Relaxed surfaces of Zr3Ga (P42/n)

Miller indices refer to the conventional cell with roughly a = 11.2 Å, c = 5.5 Å. A slab's termination, or an adsorbate's site, needn't be the most stable one. Unless it was free, the lattice is the bulk crystal's, which may come from another functional.

A (110) slab (16 Ga and 48 Zr atoms), relaxed in RPBE:
64
Lattice="5.5409 0 0 0 15.911 0 0 0 29.2538" pbc="T T F"
Zr 4.228 3.707 7.802
Zr 2.938 6.624 7.845
Zr 1.313 11.663 7.802
Zr 2.603 14.58 7.845
Ga 0.178 6.053 7.883
Ga 5.362 14.008 7.883
Zr 0.105 0.917 8.112
Zr 5.436 8.872 8.112
Ga 2.904 1.348 8.505
Ga 2.636 9.304 8.505
Zr 1.517 3.846 9.239
Zr 4.024 11.801 9.239
Zr 4.2 5.458 10.449
Zr 1.327 7.177 10.361
Zr 1.341 13.414 10.449
Zr 4.214 15.132 10.361
Zr 4.389 2.504 10.769
Zr 1.152 10.46 10.769
Zr 1.439 0.766 10.891
Zr 4.102 8.722 10.891
Zr 1.53 4.166 12.183
Zr 4.011 12.122 12.183
Ga 2.93 6.679 12.691
Ga 2.611 14.635 12.691
Ga 0.211 1.932 13.309
Zr 0.118 7.057 13.313
Ga 5.33 9.888 13.309
Zr 5.423 15.013 13.313
Zr 2.941 1.347 13.712
Zr 2.599 9.303 13.712
Zr 4.176 4.273 13.81
Zr 1.365 12.228 13.81
Zr 1.365 3.683 15.443
Zr 4.176 11.638 15.443
Zr 2.599 6.608 15.542
Zr 2.941 14.564 15.542
Zr 5.423 0.898 15.94
Ga 5.33 6.023 15.944
Zr 0.118 8.854 15.94
Ga 0.211 13.979 15.944
Ga 2.611 1.276 16.563
Ga 2.93 9.232 16.563
Zr 4.011 3.789 17.071
Zr 1.53 11.745 17.071
Zr 4.102 7.189 18.363
Zr 1.439 15.145 18.363
Zr 1.152 5.451 18.484
Zr 4.389 13.407 18.484
Zr 1.341 2.497 18.805
Zr 4.2 10.453 18.805
Zr 4.214 0.779 18.893
Zr 1.327 8.734 18.893
Zr 4.024 4.11 20.014
Zr 1.517 12.065 20.014
Ga 2.636 6.607 20.748
Ga 2.904 14.563 20.748
Zr 5.436 7.039 21.141
Zr 0.105 14.994 21.141
Zr 2.603 1.331 21.408
Ga 5.362 1.903 21.371
Zr 2.938 9.287 21.408
Ga 0.178 9.858 21.371
Zr 1.313 4.248 21.452
Zr 4.228 12.204 21.452

A (110) slab with H added as an adsorbate (32 Ga, 1 H and 96 Zr atoms), relaxed in RPBE with the first 64 atoms held:
129
Lattice="11.0817 0 0 0 15.911 0 0 0 29.2538" pbc="T T F"
Zr 4.228 3.707 6.552
Zr 9.768 3.707 6.552
Ga 0.178 6.053 6.633
Ga 5.719 6.053 6.633
Zr 2.938 6.624 6.595
Zr 8.479 6.624 6.595
Zr 1.313 11.663 6.552
Zr 6.854 11.663 6.552
Ga 5.362 14.008 6.633
Ga 10.903 14.008 6.633
Zr 2.603 14.58 6.595
Zr 8.144 14.58 6.595
Zr 0.105 0.917 6.862
Zr 5.645 0.917 6.862
Zr 5.436 8.872 6.862
Zr 10.977 8.872 6.862
Ga 2.904 1.348 7.255
Ga 8.445 1.348 7.255
Ga 2.636 9.304 7.255
Ga 8.177 9.304 7.255
Zr 1.517 3.846 7.989
Zr 7.058 3.846 7.989
Zr 4.024 11.801 7.989
Zr 9.565 11.801 7.989
Zr 1.327 7.177 9.111
Zr 6.868 7.177 9.111
Zr 4.214 15.132 9.111
Zr 9.755 15.132 9.111
Zr 4.2 5.458 9.199
Zr 9.741 5.458 9.199
Zr 1.341 13.414 9.199
Zr 6.882 13.414 9.199
Zr 4.389 2.504 9.519
Zr 9.93 2.504 9.519
Zr 1.152 10.46 9.519
Zr 6.692 10.46 9.519
Zr 1.439 0.766 9.641
Zr 6.98 0.766 9.641
Zr 4.102 8.722 9.641
Zr 9.643 8.722 9.641
Zr 1.53 4.166 10.933
Zr 7.071 4.166 10.933
Zr 4.011 12.122 10.933
Zr 9.552 12.122 10.933
Ga 2.93 6.679 11.441
Ga 8.471 6.679 11.441
Ga 2.611 14.635 11.441
Ga 8.152 14.635 11.441
Ga 0.211 1.932 12.059
Ga 5.752 1.932 12.059
Zr 0.118 7.057 12.063
Zr 5.659 7.057 12.063
Ga 5.33 9.888 12.059
Ga 10.871 9.888 12.059
Zr 5.423 15.013 12.063
Zr 10.964 15.013 12.063
Zr 2.941 1.347 12.462
Zr 8.482 1.347 12.462
Zr 2.599 9.303 12.462
Zr 8.14 9.303 12.462
Zr 4.176 4.273 12.56
Zr 9.717 4.273 12.56
Zr 1.365 12.228 12.56
Zr 6.906 12.228 12.56
Zr 1.367 3.683 14.192
Zr 6.907 3.682 14.192
Zr 4.175 11.637 14.2
Zr 9.728 11.637 14.203
Zr 2.602 6.61 14.292
Zr 8.144 6.604 14.29
Zr 2.943 14.562 14.29
Zr 8.482 14.568 14.284
Zr 5.428 0.893 14.688
Zr 10.968 0.896 14.69
Ga 5.331 6.019 14.692
Ga 10.875 6.023 14.694
Zr 5.661 8.849 14.689
Zr 0.125 8.854 14.694
Ga 0.213 13.979 14.702
Ga 5.754 13.975 14.688
Ga 2.614 1.274 15.313
Ga 8.158 1.279 15.311
Ga 2.932 9.235 15.32
Ga 8.479 9.227 15.31
Zr 4.009 3.788 15.819
Zr 9.559 3.79 15.822
Zr 1.501 11.737 15.83
Zr 7.05 11.721 15.805
Zr 4.107 7.19 17.109
Zr 9.643 7.179 17.111
Zr 1.454 15.129 17.117
Zr 6.988 15.15 17.099
Zr 6.69 5.44 17.227
Zr 1.16 5.454 17.23
Zr 4.389 13.429 17.22
Zr 9.95 13.413 17.254
Zr 4.245 10.468 17.532
Zr 4.219 0.787 17.641
Zr 9.765 0.786 17.643
Zr 1.35 2.493 17.564
Zr 6.894 2.489 17.564
Zr 1.32 8.735 17.648
Zr 6.869 8.726 17.63
Zr 9.763 10.46 17.551
Zr 7.031 12.095 18.7
Zr 4.033 4.108 18.762
Zr 9.571 4.091 18.763
Zr 1.502 12.103 18.886
Ga 2.641 6.618 19.491
Ga 8.181 6.573 19.482
Ga 2.949 14.596 19.502
Ga 8.462 14.568 19.478
Zr 5.441 7.038 19.883
Zr 10.986 7.034 19.892
Zr 0.132 14.976 19.894
Zr 5.681 15.007 19.886
Ga 5.384 1.902 20.12
Ga 10.93 1.91 20.127
Zr 8.518 9.223 20.125
Zr 2.965 9.302 20.131
Ga 5.764 9.862 20.108
Zr 8.177 1.334 20.173
Zr 2.623 1.356 20.179
Zr 6.852 4.246 20.209
Zr 1.334 4.259 20.209
Ga 0.188 9.862 20.158
Zr 4.293 12.214 20.182
Zr 9.691 12.169 20.237
H 0.488 13 20.506

A (110) slab with H added as an adsorbate (32 Ga, 1 H and 96 Zr atoms), relaxed in RPBE with the first 64 atoms held:
129
Lattice="11.0817 0 0 0 15.911 0 0 0 29.2538" pbc="T T F"
Zr 4.228 3.707 6.552
Zr 9.768 3.707 6.552
Ga 0.178 6.053 6.633
Ga 5.719 6.053 6.633
Zr 2.938 6.624 6.595
Zr 8.479 6.624 6.595
Zr 1.313 11.663 6.552
Zr 6.854 11.663 6.552
Ga 5.362 14.008 6.633
Ga 10.903 14.008 6.633
Zr 2.603 14.58 6.595
Zr 8.144 14.58 6.595
Zr 0.105 0.917 6.862
Zr 5.645 0.917 6.862
Zr 5.436 8.872 6.862
Zr 10.977 8.872 6.862
Ga 2.904 1.348 7.255
Ga 8.445 1.348 7.255
Ga 2.636 9.304 7.255
Ga 8.177 9.304 7.255
Zr 1.517 3.846 7.989
Zr 7.058 3.846 7.989
Zr 4.024 11.801 7.989
Zr 9.565 11.801 7.989
Zr 1.327 7.177 9.111
Zr 6.868 7.177 9.111
Zr 4.214 15.132 9.111
Zr 9.755 15.132 9.111
Zr 4.2 5.458 9.199
Zr 9.741 5.458 9.199
Zr 1.341 13.414 9.199
Zr 6.882 13.414 9.199
Zr 4.389 2.504 9.519
Zr 9.93 2.504 9.519
Zr 1.152 10.46 9.519
Zr 6.692 10.46 9.519
Zr 1.439 0.766 9.641
Zr 6.98 0.766 9.641
Zr 4.102 8.722 9.641
Zr 9.643 8.722 9.641
Zr 1.53 4.166 10.933
Zr 7.071 4.166 10.933
Zr 4.011 12.122 10.933
Zr 9.552 12.122 10.933
Ga 2.93 6.679 11.441
Ga 8.471 6.679 11.441
Ga 2.611 14.635 11.441
Ga 8.152 14.635 11.441
Ga 0.211 1.932 12.059
Ga 5.752 1.932 12.059
Zr 0.118 7.057 12.063
Zr 5.659 7.057 12.063
Ga 5.33 9.888 12.059
Ga 10.871 9.888 12.059
Zr 5.423 15.013 12.063
Zr 10.964 15.013 12.063
Zr 2.941 1.347 12.462
Zr 8.482 1.347 12.462
Zr 2.599 9.303 12.462
Zr 8.14 9.303 12.462
Zr 4.176 4.273 12.56
Zr 9.717 4.273 12.56
Zr 1.365 12.228 12.56
Zr 6.906 12.228 12.56
Zr 1.363 3.684 14.185
Zr 6.907 3.68 14.198
Zr 4.177 11.635 14.193
Zr 9.72 11.643 14.193
Zr 2.603 6.611 14.289
Zr 8.144 6.611 14.291
Zr 2.94 14.558 14.298
Zr 8.479 14.563 14.292
Zr 5.421 0.896 14.687
Zr 10.957 0.895 14.698
Ga 5.332 6.019 14.692
Ga 10.872 6.023 14.692
Zr 5.66 8.849 14.69
Zr 0.12 8.85 14.689
Ga 0.211 13.983 14.699
Ga 5.748 13.972 14.69
Ga 2.6 1.269 15.31
Ga 8.151 1.275 15.319
Ga 2.93 9.234 15.312
Ga 8.474 9.236 15.316
Zr 4.012 3.78 15.815
Zr 9.554 3.786 15.82
Zr 1.537 11.759 15.823
Zr 7.087 11.754 15.823
Zr 4.103 7.19 17.106
Zr 9.64 7.19 17.11
Zr 1.414 15.133 17.144
Zr 6.966 15.134 17.093
Zr 1.147 5.457 17.226
Zr 6.69 5.452 17.23
Zr 4.361 13.398 17.223
Zr 9.911 13.397 17.212
Zr 1.309 2.508 17.536
Zr 6.857 2.496 17.539
Zr 4.19 0.762 17.632
Zr 1.324 8.743 17.64
Zr 4.19 10.44 17.568
Zr 9.728 10.453 17.576
Zr 9.748 0.757 17.663
Zr 6.88 8.754 17.652
Zr 4.007 4.12 18.758
Zr 9.55 4.098 18.756
Zr 1.538 12.027 18.759
Zr 7.05 12.062 18.772
Ga 8.458 14.555 19.437
Ga 2.621 6.623 19.489
Ga 8.165 6.604 19.488
Ga 2.892 14.555 19.505
Zr 5.42 7.047 19.881
Zr 10.959 7.043 19.891
Zr 5.646 14.988 19.871
Zr 2.569 1.326 20.133
Zr 8.113 1.325 20.137
Ga 5.334 1.901 20.103
Ga 10.889 1.882 20.115
Ga 0.134 9.854 20.112
Ga 5.695 9.855 20.124
Zr 0.112 14.95 20.091
Zr 6.835 4.238 20.19
Zr 1.294 4.254 20.189
Zr 2.894 9.307 20.195
Zr 8.444 9.269 20.212
Zr 4.225 12.208 20.211
Zr 9.843 12.272 20.303
H 10.555 13.722 21.546
